Relaxed structures from a DFT study of a recoiling Mo atom in MoS2; 2H polytype, bonded to 6 S, 150-atom cell at 0 K, at r2SCAN+rVV10's lattice, towards that neighbour, 3° from pointing at a bonded neighbour, 130° from the c axis, on a line that passes 0.1 Å from the S atom 2.4 Å ahead

They can include metastable forms, forms that only their symmetry keeps from distorting, and reference structures, such as a clean host or a free molecule. Many lattices were held, and may come from another functional. Learned potentials proposed many of the starting structures, and made any amorphous part.

The perfect crystal (MoS2), relaxed in r2SCAN+rVV10 with the lattice free:
{"group": "P6_3/mmc", "cell": {"a": 3.173, "c": 12.435}, "sites": [["Mo", "2c", "1/3", "2/3", 0.25], ["S", "4f", "1/3", "2/3", 0.6249]]}

A supercell (50 Mo and 100 S atoms), relaxed in r2SCAN:
150
Lattice="6.3464 5.4961 -12.4355 1.5866 8.2442 12.4355 15.8659 0 0" pbc="T T T"
S 7.933 6.412 -10.88
S 11.106 6.412 -10.88
S 14.279 6.412 -10.88
S 17.453 6.412 -10.88
S 20.626 6.412 -10.88
Mo 7.933 4.58 -9.327
Mo 11.106 4.58 -9.327
Mo 14.279 4.58 -9.326
Mo 17.452 4.58 -9.327
Mo 20.625 4.58 -9.327
Mo 9.519 7.328 -9.327
Mo 12.693 7.328 -9.326
Mo 15.866 7.328 -9.326
Mo 19.039 7.328 -9.327
Mo 22.212 7.328 -9.327
S 6.347 3.664 -7.773
S 9.52 3.664 -7.773
S 12.693 3.664 -7.773
S 15.866 3.664 -7.773
S 19.039 3.664 -7.773
S 7.933 6.412 -7.773
S 11.106 6.412 -7.773
S 14.28 6.412 -7.773
S 17.453 6.412 -7.773
S 20.626 6.412 -7.773
S 4.76 4.58 -4.662
S 7.933 4.58 -4.662
S 11.106 4.58 -4.662
S 14.279 4.58 -4.662
S 17.453 4.58 -4.662
S 6.346 7.328 -4.663
S 9.52 7.328 -4.663
S 12.693 7.328 -4.663
S 15.866 7.328 -4.663
S 19.039 7.328 -4.662
S 7.933 10.076 -4.662
S 11.106 10.076 -4.663
S 14.279 10.076 -4.662
S 17.452 10.076 -4.662
S 20.625 10.076 -4.662
Mo 3.173 3.664 -3.109
Mo 6.347 3.664 -3.109
Mo 9.52 3.664 -3.109
Mo 12.693 3.664 -3.109
Mo 15.866 3.664 -3.109
Mo 4.76 6.412 -3.109
Mo 7.933 6.412 -3.109
Mo 11.106 6.412 -3.109
Mo 14.28 6.412 -3.109
Mo 17.453 6.412 -3.109
Mo 6.347 9.16 -3.109
Mo 9.52 9.16 -3.109
Mo 12.693 9.16 -3.109
Mo 15.866 9.16 -3.109
Mo 19.039 9.16 -3.109
S 3.173 1.832 -1.555
S 6.346 1.832 -1.555
S 9.519 1.832 -1.555
S 12.693 1.832 -1.555
S 15.866 1.832 -1.555
S 4.76 4.58 -1.555
S 7.933 4.58 -1.555
S 11.106 4.58 -1.555
S 14.279 4.58 -1.555
S 17.453 4.58 -1.555
S 6.346 7.328 -1.555
S 9.52 7.328 -1.555
S 12.693 7.328 -1.555
S 15.866 7.328 -1.555
S 19.039 7.328 -1.555
S 7.933 10.076 -1.555
S 11.106 10.076 -1.555
S 14.279 10.076 -1.555
S 17.452 10.076 -1.555
S 20.625 10.076 -1.555
S 3.173 3.664 1.555
S 6.347 3.664 1.555
S 9.52 3.664 1.555
S 12.693 3.664 1.555
S 15.866 3.664 1.555
S 4.76 6.412 1.555
S 7.933 6.412 1.555
S 11.106 6.412 1.555
S 14.279 6.412 1.555
S 17.453 6.412 1.555
S 6.346 9.16 1.555
S 9.519 9.16 1.555
S 12.693 9.16 1.555
S 15.866 9.16 1.555
S 19.039 9.16 1.555
S 7.933 11.908 1.555
S 11.106 11.908 1.555
S 14.28 11.908 1.555
S 17.453 11.908 1.555
S 20.626 11.908 1.555
Mo 4.759 4.58 3.109
Mo 7.933 4.58 3.109
Mo 11.106 4.58 3.109
Mo 14.279 4.58 3.109
Mo 17.452 4.58 3.109
Mo 6.346 7.328 3.109
Mo 9.519 7.328 3.109
Mo 12.693 7.328 3.109
Mo 15.866 7.328 3.109
Mo 19.039 7.328 3.109
Mo 7.933 10.076 3.109
Mo 11.106 10.076 3.109
Mo 14.279 10.076 3.109
Mo 17.452 10.076 3.109
Mo 20.625 10.076 3.109
S 3.173 3.664 4.662
S 6.347 3.664 4.663
S 9.52 3.664 4.663
S 12.693 3.664 4.662
S 15.866 3.664 4.662
S 4.76 6.412 4.662
S 7.933 6.412 4.663
S 11.106 6.412 4.663
S 14.279 6.412 4.663
S 17.453 6.412 4.662
S 6.346 9.16 4.662
S 9.519 9.16 4.662
S 12.693 9.16 4.662
S 15.866 9.16 4.662
S 19.039 9.16 4.662
S 3.173 7.328 7.773
S 6.346 7.328 7.773
S 9.519 7.328 7.773
S 12.693 7.328 7.773
S 15.866 7.328 7.773
S 4.76 10.076 7.773
S 7.933 10.076 7.773
S 11.106 10.076 7.773
S 14.279 10.076 7.773
S 17.452 10.076 7.773
Mo 1.587 6.412 9.327
Mo 4.76 6.412 9.327
Mo 7.933 6.412 9.327
Mo 11.106 6.412 9.327
Mo 14.28 6.412 9.327
Mo 3.173 9.16 9.327
Mo 6.347 9.16 9.326
Mo 9.52 9.16 9.327
Mo 12.693 9.16 9.327
Mo 15.866 9.16 9.327
S 3.173 7.328 10.88
S 6.346 7.328 10.88
S 9.519 7.328 10.88
S 12.693 7.328 10.88
S 15.866 7.328 10.88

A supercell after a recoil (50 Mo and 100 S atoms), relaxed in r2SCAN:
150
Lattice="6.3464 5.4961 -12.4355 1.5866 8.2442 12.4355 15.8659 0 0" pbc="T T T"
S 14.208 6.344 -10.855
S 10.965 6.358 -10.889
S 7.571 6.319 -10.818
S 17.401 6.403 -10.751
Mo 11.015 4.518 -9.354
Mo 7.855 4.437 -9.321
Mo 14.182 4.538 -9.264
Mo 20.704 4.55 -9.284
Mo 9.356 7.222 -9.31
Mo 12.59 7.274 -9.347
Mo 15.772 7.284 -9.274
Mo 18.952 7.351 -9.262
Mo 17.41 4.563 -9.227
S 21.09 6.69 -8.47
S 9.467 3.56 -7.795
S 12.576 3.601 -7.774
S 7.861 6.302 -7.795
S 10.999 6.348 -7.806
S 6.328 3.571 -7.743
S 15.789 3.62 -7.704
S 19.07 3.673 -7.729
S 14.156 6.385 -7.744
S 17.391 6.387 -7.675
S 17.314 9.933 -4.88
S 20.541 9.931 -4.888
S 7.796 4.544 -4.756
S 10.997 4.557 -4.771
S 6.236 7.237 -4.764
S 18.933 7.223 -4.762
S 7.852 10.014 -4.781
S 14.141 10.011 -4.772
S 4.636 4.519 -4.715
S 14.197 4.546 -4.739
S 17.349 4.516 -4.708
S 15.75 7.242 -4.749
S 9.41 7.272 -4.745
S 12.581 7.276 -4.736
S 10.997 10.029 -4.736
Mo 6.236 9.096 -3.257
Mo 18.931 9.107 -3.287
Mo 6.235 3.613 -3.181
Mo 9.399 3.613 -3.245
Mo 12.588 3.616 -3.236
Mo 15.752 3.617 -3.161
Mo 4.652 6.357 -3.182
Mo 7.822 6.358 -3.194
Mo 10.993 6.361 -3.192
Mo 14.168 6.364 -3.18
Mo 17.341 6.359 -3.181
Mo 9.41 9.105 -3.197
Mo 12.58 9.108 -3.191
Mo 15.756 9.099 -3.243
Mo 3.061 3.611 -3.145
S 9.449 1.739 -1.76
S 12.529 1.736 -1.759
S 17.355 10.082 -1.766
S 20.507 10.078 -1.772
S 6.278 1.757 -1.656
S 10.99 4.503 -1.672
S 6.236 7.302 -1.652
S 18.931 7.327 -1.663
S 7.798 10.029 -1.679
S 14.191 10.037 -1.672
S 3.064 1.772 -1.593
S 15.681 1.753 -1.624
S 4.661 4.535 -1.608
S 7.842 4.517 -1.647
S 14.142 4.526 -1.636
S 17.335 4.541 -1.601
S 9.405 7.276 -1.636
S 12.577 7.279 -1.63
S 15.759 7.304 -1.641
S 10.993 10.018 -1.631
S 18.974 12.731 -0.254
S 12.692 3.52 1.444
S 6.232 3.593 1.521
S 9.424 3.566 1.535
S 7.824 6.347 1.499
S 11.023 6.333 1.481
S 4.657 6.354 1.533
S 14.215 6.383 1.499
S 9.425 9.105 1.501
S 12.632 9.121 1.497
S 7.852 11.844 1.527
S 11.027 11.853 1.512
S 3.019 3.576 1.575
S 15.806 3.672 1.579
S 17.388 6.39 1.557
S 6.237 9.119 1.553
S 15.82 9.142 1.553
S 18.975 9.169 1.582
S 14.224 11.878 1.551
Mo 14.754 1.667 1.679
S 17.359 11.859 1.705
S 20.651 11.915 1.691
Mo 11.035 4.508 3.041
Mo 9.433 7.258 3.032
Mo 12.607 7.278 3.033
Mo 11.033 10.009 3.048
Mo 4.651 4.507 3.084
Mo 7.833 4.519 3.06
Mo 14.178 4.572 3.074
Mo 6.256 7.265 3.076
Mo 15.782 7.3 3.084
Mo 18.974 7.311 3.102
Mo 7.851 10.003 3.087
Mo 14.202 10.032 3.083
Mo 17.369 4.581 3.16
Mo 17.381 10.026 3.172
Mo 20.57 10.045 3.158
S 6.248 3.612 4.626
S 9.437 3.655 4.628
S 4.679 6.342 4.634
S 7.854 6.349 4.602
S 11.018 6.345 4.575
S 14.171 6.394 4.609
S 9.456 9.071 4.6
S 12.603 9.091 4.599
S 3.07 3.579 4.661
S 12.625 3.667 4.66
S 15.783 3.753 4.656
S 17.384 6.425 4.656
S 6.289 9.077 4.657
S 15.758 9.108 4.662
S 18.987 9.114 4.699
S 12.577 7.275 7.466
S 9.314 7.298 7.557
S 15.851 7.298 7.559
S 10.927 10.087 7.558
S 14.231 10.09 7.564
S 3.096 7.299 7.699
S 6.201 7.292 7.691
S 4.639 10.033 7.734
S 7.774 10.045 7.681
S 17.385 10.048 7.704
Mo 10.93 6.322 8.998
Mo 14.231 6.318 8.992
Mo 12.576 9.178 9.004
Mo 1.487 6.363 9.195
Mo 7.813 6.366 9.195
Mo 9.407 9.106 9.156
Mo 15.746 9.102 9.16
Mo 4.649 6.36 9.259
Mo 3.061 9.106 9.285
Mo 6.23 9.107 9.265
S 12.582 7.269 10.318
S 15.694 7.247 10.671
S 9.466 7.255 10.675
S 3.04 7.255 10.806
S 6.259 7.264 10.8
